Relaxed structures: Pnma P2O5(100) on Pca21 HfO2(110)

1 cell of P2O5(100) on 1 of HfO2(110), with [010] along [001]; the film is strained by +3.1% and +2.1% in the plane and −1.8% along its normal. The learned potential PET-MAD placed the film on the substrate, for up to three pairs of terminations. DFT then relaxed up to 6 Å on each side of the interface, with the rest of the substrate held and the rest of the film rigid, and the same atoms of each slab alone.

The interface (20 Hf, 80 O and 16 P atoms), relaxed in r2SCAN+rVV10:
116
Lattice="5.0371 0 0 0 7.2403 0 0 0 50.4" pbc="T T F"
O 3.401 0.472 6.728
O 1.214 3.314 6.696
O 3.82 3.242 6.871
Hf 0.032 4.904 7.139
Hf 4.978 1.577 7.173
O 0.848 6.813 7.219
O 3.265 5.319 8.03
Hf 2.527 3.36 8.449
Hf 2.541 7.155 8.471
O 1.272 1.675 8.797
O 3.815 1.631 8.906
O 0.751 4.509 8.899
O 3.223 3.944 10.32
O 1.259 6.786 10.272
O 3.778 6.698 10.413
Hf 0.021 1.244 10.585
Hf 5.015 5.037 10.732
O 0.703 3.073 11.181
O 3.213 1.577 11.625
Hf 2.522 6.875 12.132
Hf 2.522 3.377 12.259
O 1.261 5.201 12.405
O 0.694 0.687 12.48
O 3.779 5.086 12.515
O 1.261 3.036 13.92
O 3.213 0.195 13.956
O 3.779 2.921 14.031
Hf 0.003 4.745 14.176
Hf 0.003 1.247 14.304
O 0.694 6.545 14.81
O 3.213 5.05 15.243
Hf 2.522 3.107 15.749
Hf 2.522 6.85 15.876
O 1.261 1.434 16.022
O 3.779 1.319 16.132
O 0.694 4.16 16.097
O 1.261 6.509 17.538
O 3.213 3.668 17.573
O 3.779 6.394 17.648
Hf 0.003 0.978 17.794
Hf 0.003 4.721 17.921
O 0.693 2.778 18.412
O 3.208 1.28 18.851
Hf 2.502 6.559 19.325
Hf 2.536 3.099 19.462
O 1.26 4.895 19.639
O 0.697 0.403 19.734
O 3.778 4.798 19.777
O 1.282 2.717 21.138
O 3.261 7.089 21.146
O 3.781 2.648 21.235
Hf 5.023 0.977 21.599
Hf 0.01 4.421 21.553
O 0.719 6.257 22.03
O 3.333 4.749 22.736
Hf 2.44 2.768 22.865
Hf 2.509 6.654 22.914
O 1.274 1.1 23.183
O 0.851 3.856 23.334
O 3.704 1.036 23.375
O 2.542 6.193 25.131
P 2.606 6.93 26.372
O 3.88 0.606 26.563
O 1.381 0.66 26.611
O 2.627 3.525 26.596
P 0.093 0.728 27.538
O 2.614 5.961 27.63
O 0.068 2.283 27.823
P 2.614 4.367 27.766
O 0.091 7.033 28.64
O 1.329 4.237 28.7
O 3.887 4.245 28.718
P 0.088 3.312 29.015
O 2.61 1.562 29.392
O 0.096 2.801 30.379
P 2.609 1.083 30.768
O 1.373 0.153 31.101
O 3.844 0.151 31.102
O 2.61 4.685 31.151
O 2.608 2.154 31.923
P 0.091 0.097 32.034
P 2.61 3.718 32.222
O 0.09 5.773 32.327
O 0.091 1.069 33.102
O 1.327 3.767 33.154
O 3.895 3.766 33.151
P 0.092 4.704 33.479
O 2.608 6.515 33.856
O 0.091 5.198 34.846
P 2.607 7.02 35.22
O 1.371 0.713 35.54
O 3.845 0.713 35.542
O 2.609 3.418 35.588
O 2.611 5.953 36.374
P 0.09 0.764 36.474
P 2.611 4.387 36.658
O 0.094 2.329 36.763
O 0.09 7.04 37.549
O 1.327 4.334 37.59
O 3.892 4.332 37.592
P 0.093 3.401 37.917
O 2.607 1.656 38.33
O 0.092 2.921 39.293
P 2.608 1.165 39.7
O 1.368 0.24 40.026
O 3.849 0.242 40.023
O 2.607 4.706 40.058
O 2.607 2.209 40.88
P 0.089 0.119 40.969
O 0.088 5.779 41.148
P 2.608 3.77 41.159
O 0.088 0.963 42.14
O 1.345 3.854 42.122
O 3.874 3.85 42.118
P 0.089 4.8 42.409
O 0.088 5.397 43.718

The strained slab of Pnma P2O5(100) alone (40 O and 16 P atoms), relaxed in r2SCAN+rVV10:
56
Lattice="5.0371 0 0 0 7.2403 0 0 0 32" pbc="T T F"
O 2.626 6.293 6.634
P 2.627 6.893 7.94
O 1.371 0.598 8.23
O 3.883 0.597 8.23
O 2.627 3.471 8.224
P 0.108 0.681 9.19
O 2.627 5.909 9.2
P 2.627 4.329 9.385
O 0.108 2.24 9.477
O 1.349 4.211 10.33
O 3.905 4.211 10.329
O 0.109 6.986 10.292
P 0.109 3.286 10.654
O 2.629 1.536 11.046
O 0.109 2.796 12.025
P 2.629 1.056 12.421
O 1.393 0.126 12.755
O 3.864 0.124 12.755
O 2.63 4.658 12.805
O 2.629 2.127 13.577
P 0.111 0.07 13.687
P 2.63 3.691 13.876
O 0.111 5.746 13.981
O 0.111 1.042 14.756
O 1.347 3.74 14.808
O 3.916 3.739 14.805
P 0.112 4.677 15.133
O 2.628 6.488 15.51
O 0.112 5.171 16.5
P 2.628 6.993 16.873
O 1.391 0.686 17.194
O 3.865 0.686 17.195
O 2.629 3.391 17.241
O 2.631 5.926 18.028
P 0.11 0.737 18.128
P 2.631 4.36 18.312
O 0.114 2.302 18.416
O 1.347 4.308 19.243
O 3.912 4.305 19.245
O 0.11 7.013 19.203
P 0.113 3.374 19.571
O 2.627 1.629 19.984
O 0.112 2.894 20.947
P 2.628 1.137 21.354
O 1.388 0.213 21.679
O 3.869 0.215 21.677
O 2.627 4.679 21.712
O 2.627 2.183 22.534
P 0.109 0.092 22.623
P 2.628 3.743 22.813
O 0.108 5.752 22.802
O 0.108 0.936 23.794
O 1.365 3.827 23.776
O 3.894 3.823 23.771
P 0.11 4.773 24.063
O 0.108 5.37 25.371

The interface (20 Hf, 80 O and 16 P atoms), relaxed in r2SCAN+rVV10:
116
Lattice="5.0371 0 0 0 7.2403 0 0 0 51.2" pbc="T T F"
O 2.795 5.448 6.655
Hf 2.341 3.586 7.421
O 1.345 1.646 7.542
O 3.802 1.599 7.539
Hf 2.594 7.216 7.589
O 0.573 4.338 7.7
O 1.236 6.777 9.042
O 3.14 4.017 9.126
Hf 0.006 1.331 9.165
O 3.785 6.713 9.196
Hf 0.004 5.002 9.482
O 0.665 3.06 10.003
O 3.188 1.602 10.358
Hf 2.492 6.926 10.94
Hf 2.506 3.368 11.071
O 0.689 0.696 11.248
O 1.266 5.207 11.194
O 3.778 5.075 11.296
O 3.213 0.195 12.744
O 1.261 3.036 12.709
O 3.779 2.921 12.819
Hf 0.003 4.745 12.965
Hf 0.003 1.247 13.093
O 0.694 6.545 13.599
O 3.213 5.05 14.031
Hf 2.522 3.107 14.537
Hf 2.522 6.85 14.665
O 1.261 1.434 14.811
O 3.779 1.319 14.921
O 0.694 4.16 14.886
O 1.261 6.509 16.326
O 3.213 3.668 16.362
O 3.779 6.394 16.436
Hf 0.003 0.978 16.582
Hf 0.003 4.721 16.71
O 0.694 2.778 17.216
O 3.213 1.283 17.648
Hf 2.522 6.581 18.154
Hf 2.522 3.083 18.282
O 1.261 4.907 18.428
O 0.694 0.393 18.503
O 3.779 4.792 18.538
O 1.257 2.75 19.941
O 3.196 7.148 19.993
O 3.78 2.629 20.05
Hf 5.027 4.462 20.181
Hf 5.012 0.925 20.303
O 0.655 6.238 20.884
O 3.186 4.771 21.244
Hf 2.517 2.84 21.779
O 1.255 1.139 22.046
O 0.634 3.809 22.116
Hf 2.518 6.518 22.051
O 3.748 1.071 22.201
O 3.074 3.506 23.567
Hf 0.065 0.626 23.655
O 3.856 6.19 23.659
O 1.285 6.264 23.67
Hf 4.836 4.307 23.813
O 0.238 2.352 24.659
O 0.178 4.775 25.944
P 0.216 3.897 27.102
O 0.203 0.039 27.35
O 1.491 2.991 27.294
O 4.006 2.956 27.328
P 2.735 2.871 28.282
O 0.218 4.844 28.399
P 0.206 6.437 28.523
O 2.717 1.313 28.561
O 2.73 3.801 29.389
O 1.483 6.594 29.464
O 3.958 6.588 29.457
P 2.723 0.284 29.761
O 0.205 2.049 30.138
O 2.727 0.807 31.12
P 0.205 2.529 31.513
O 1.44 3.46 31.847
O 4.005 3.458 31.846
O 0.206 6.167 31.896
O 0.204 1.457 32.668
P 2.724 3.514 32.779
P 0.205 7.134 32.967
O 2.723 5.079 33.072
O 2.724 2.543 33.847
O 1.491 7.085 33.896
O 3.96 7.085 33.899
P 2.725 6.148 34.224
O 0.204 4.337 34.601
O 2.724 5.654 35.592
P 0.203 3.832 35.965
O 0.205 0.193 36.333
O 1.441 2.899 36.287
O 4.004 2.899 36.285
O 0.206 4.899 37.119
P 2.723 2.848 37.22
P 0.206 6.465 37.404
O 2.727 1.282 37.508
O 2.723 3.812 38.295
O 1.488 6.52 38.337
O 3.96 6.517 38.335
P 2.725 0.211 38.663
O 0.203 1.956 39.076
O 2.725 0.69 40.038
P 0.204 2.447 40.446
O 1.445 3.37 40.769
O 4.001 3.371 40.771
O 0.203 6.146 40.803
O 0.203 1.402 41.625
P 2.722 3.492 41.715
O 2.721 5.073 41.894
P 0.203 7.082 41.905
O 2.721 2.649 42.886
O 1.47 7.002 42.863
O 3.978 6.998 42.868
P 2.722 6.051 43.154
O 2.721 5.455 44.463
